Relaxed surfaces of ZnGa2Se4 (I-4)

Miller indices refer to the conventional cell with roughly a = 5.5 Å, c = 10.9 Å. A slab's termination, or an adsorbate's site, needn't be the most stable one. Unless it was free, the lattice is the bulk crystal's, which may come from another functional.

A (100) slab (12 Ga, 24 Se and 6 Zn atoms), relaxed in r2SCAN+rVV10 with the first 18 atoms held:
42
Lattice="5.478 0 0 0 10.779 0 0 0 30.5852" pbc="T T F"
Se 4.174 1.451 12.448
Se 1.264 3.938 12.488
Se 1.475 9.328 12.619
Se 4.043 6.841 12.659
Zn 0 0 13.923
Ga 2.739 2.695 13.923
Ga 0 5.389 13.923
Se 1.435 6.841 15.187
Se 4.003 9.328 15.227
Se 1.304 1.451 15.398
Se 4.214 3.938 15.358
Ga 2.739 0 16.662
Zn 2.739 5.389 16.662
Ga 0 8.084 16.662
Se 4.174 1.451 17.926
Se 1.264 3.938 17.966
Se 4.043 6.841 18.137
Se 1.475 9.328 18.097
Se 4.029 1.211 6.743
Se 1.418 4.138 6.853
Ga 2.767 2.608 8.083
Zn 5.156 0.421 8.598
Ga 0.338 4.957 8.695
Se 1.42 6.853 9.646
Se 4.023 9.332 9.697
Se 1.391 1.498 9.841
Se 4.083 3.896 9.811
Zn 2.748 5.416 11.176
Ga 5.472 8.094 11.169
Ga 2.724 10.775 11.152
Zn 5.469 0.026 19.409
Ga 2.745 2.704 19.416
Ga 0.015 5.386 19.433
Se 1.348 6.888 20.745
Se 4.134 9.286 20.775
Se 1.319 1.464 20.939
Se 4.194 3.943 20.888
Ga 2.401 10.346 21.891
Zn 3.061 5.81 21.987
Ga 5.45 7.998 22.502
Se 1.321 9.528 23.733
Se 4.188 6.6 23.842
